Relaxed point defects in MgAl2Te2S2 (R-3m)

Each is one defect in a periodic cell, named by the atoms that it adds and removes. Nearby atoms may have rearranged, and its site needn't be the most stable one. Unless it was free, the lattice is the bulk crystal's, which may come from another functional.

Be in place of one Al atom (Al13BeMg7S14Te14, charge -1), relaxed in r2SCAN+rVV10:
49
Lattice="-10.0416 3.4785 0 -2.0083 10.4355 0 -2.0083 -1.1595 -13.0606" pbc="T T T"
S -4.015 0.001 -11.792
S -10.053 3.466 -11.797
S -6.021 3.5 -11.797
S -12.046 6.956 -11.785
S -8.03 6.953 -11.792
S -4.009 6.958 -11.793
S -10.018 10.425 -11.798
Al -10.026 3.468 -9.632
Al -6.003 3.475 -9.632
Al -12.029 6.949 -9.619
Al -8.009 6.947 -9.626
Al -3.996 6.953 -9.628
Al -10.017 10.424 -9.632
Al -6 10.422 -9.627
Te -8.019 2.307 -8.355
Te -4.004 2.305 -8.345
Te -10.024 5.783 -8.342
Te -6.005 5.789 -8.34
Te -12.035 9.27 -8.343
Te -8.015 9.264 -8.341
Te -4 9.263 -8.339
Te -6.038 3.489 -4.697
Te -2.033 3.513 -4.7
Te -8.054 6.949 -4.697
Te -10.039 10.448 -4.698
Te -10.158 3.44 -4.623
Te -4.031 7.093 -4.617
Te -5.935 10.382 -4.614
Al -4.034 2.283 -3.45
Al -8.093 2.351 -3.449
Al -10.081 5.77 -3.446
Al -6.005 5.829 -3.45
Al -2.056 5.846 -3.446
Al -8.011 9.287 -3.447
Be -4.041 9.285 -3.362
S -4.021 9.279 -1.359
S -4.024 2.33 -1.268
S -10.048 5.811 -1.265
S -6.033 5.789 -1.268
S -2.001 5.797 -1.265
S -8.046 9.269 -1.266
S -10.035 12.755 -1.269
Mg -4.016 7.023 -0.088
Mg -5.971 10.403 -0.086
Mg -2.065 10.406 -0.087
Mg -6.024 3.479 -0.012
Mg -2.015 3.482 -0.015
Mg -8.032 6.95 -0.016
Mg -10.036 10.441 -0.016

Be in place of one Al atom (Al13BeMg7S14Te14, charge +1), loosely relaxed in r2SCAN+rVV10:
49
Lattice="-10.0416 3.4785 0 -2.0083 10.4355 0 -2.0083 -1.1595 -13.0606" pbc="T T T"
Mg -8 2.336 -13.051
Mg -3.973 2.293 -13.058
Mg -12.073 9.267 -13.054
Mg -11.869 2.413 -12.985
Mg -5.983 5.544 -12.893
Mg -8.232 9.445 -12.899
S -3.995 -0.089 -11.878
S -7.913 7.029 -11.905
S -4.077 6.992 -11.868
S -9.942 3.559 -11.764
S -12.029 6.986 -11.788
S -5.99 3.336 -11.721
S -10.145 10.491 -11.696
Al -7.98 6.963 -9.709
Al -3.995 6.959 -9.676
Al -5.984 10.409 -9.685
Al -9.983 3.484 -9.591
Al -12.018 6.961 -9.616
Al -5.996 3.43 -9.542
Al -10.036 10.44 -9.523
Te -3.963 2.265 -8.352
Te -9.983 5.82 -8.379
Te -6.009 5.796 -8.395
Te -7.983 9.25 -8.384
Te -3.987 9.268 -8.381
Te -12.078 9.267 -8.331
Te -8.025 2.323 -8.246
Te -4.134 6.932 -4.784
Te -6.115 10.393 -4.797
Te -6.087 3.436 -4.717
Te -2.081 3.471 -4.69
Te -8.081 6.916 -4.721
Te -10.131 10.41 -4.704
Te -10.235 3.394 -4.161
Be -4.492 9.03 -3.695
Al -8.086 9.265 -3.472
Al -4.066 2.223 -3.446
Al -6.063 5.758 -3.446
Al -2.151 5.825 -3.443
Al -10.096 5.952 -3.36
Al -9.968 12.656 -3.359
S -3.411 9.667 -2.148
S -4.008 2.307 -1.268
S -5.979 5.819 -1.27
S -2.034 5.787 -1.266
S -7.998 9.329 -1.29
S -9.966 5.885 -1.204
S -9.951 12.742 -1.199
Mg -7.975 7.037 -0.008

Be in place of one Al atom (Al13BeMg7S14Te14, atomic moments summing to 0.6 μB), relaxed in r2SCAN+rVV10:
49
Lattice="-10.0416 3.4785 0 -2.0083 10.4355 0 -2.0083 -1.1595 -13.0606" pbc="T T T"
Mg -8.039 2.319 -13.05
Mg -4.031 2.317 -13.056
S -4.029 -0.015 -11.801
S -10.059 3.464 -11.803
S -6.03 3.484 -11.798
S -12.06 6.95 -11.795
S -8.04 6.95 -11.8
S -4.033 6.955 -11.805
S -10.042 10.422 -11.797
Al -10.035 3.462 -9.633
Al -6.014 3.462 -9.627
Al -12.036 6.942 -9.624
Al -8.019 6.938 -9.627
Al -4.009 6.946 -9.633
Al -10.033 10.418 -9.627
Al -6.012 10.411 -9.629
Te -8.031 2.3 -8.357
Te -4.006 2.297 -8.356
Te -10.035 5.778 -8.352
Te -12.05 9.26 -8.351
Te -4.009 9.256 -8.353
Te -6.012 5.781 -8.348
Te -8.026 9.254 -8.349
Te -10.146 3.46 -4.659
Te -6.019 3.471 -4.723
Te -2.027 3.529 -4.725
Te -8.04 6.942 -4.725
Te -4.032 7.108 -4.65
Te -10.018 10.459 -4.735
Te -5.921 10.37 -4.646
Al -3.99 2.285 -3.437
Al -8.066 2.353 -3.445
Al -10.056 5.792 -3.443
Al -5.986 5.817 -3.446
Al -2.019 5.865 -3.44
Al -7.99 9.267 -3.439
Be -3.945 9.291 -3.355
S -3.991 9.285 -1.38
S -4.015 2.316 -1.266
S -10.047 5.821 -1.271
S -6.026 5.789 -1.275
S -2.006 5.811 -1.27
S -8.038 9.272 -1.268
S -10.031 12.759 -1.273
Mg -2.051 10.421 -0.059
Mg -8.04 6.947 -0.001
Mg -4.036 7.002 -0.046
Mg -10.049 10.44 0.001
Mg -6.002 10.405 -0.032
